Relaxed crystal structures

MnSO4 (P-1), relaxed in r2SCAN+U:
{"group": "P-1", "cell": {"a": 4.709, "b": 5.38, "c": 6.088, "alpha": 85.33, "beta": 71.87, "gamma": 77.07}, "sites": [["Mn", "2i", 0.0139, 0.2512, 0.3224], ["S", "2i", 0.3586, 0.1848, 0.7627], ["O", "2i", 0.2206, 0.3568, 0.598], ["O", "2i", 0.2582, 0.9427, 0.7965], ["O", "2i", 0.2764, 0.3197, 0.9802], ["O", "2i", 0.3012, 0.8689, 0.3414]]}

CaSO4 (I41/a), relaxed in r2SCAN+U:
{"group": "I4_1/a", "origin": 2, "cell": {"a": 4.855, "c": 11.6}, "sites": [["Ca", "4b", 0, 0.25, 0.625], ["S", "4a", 0, 0.25, 0.125], ["O", "16f", 0.1071, 0.0197, 0.1958]]}
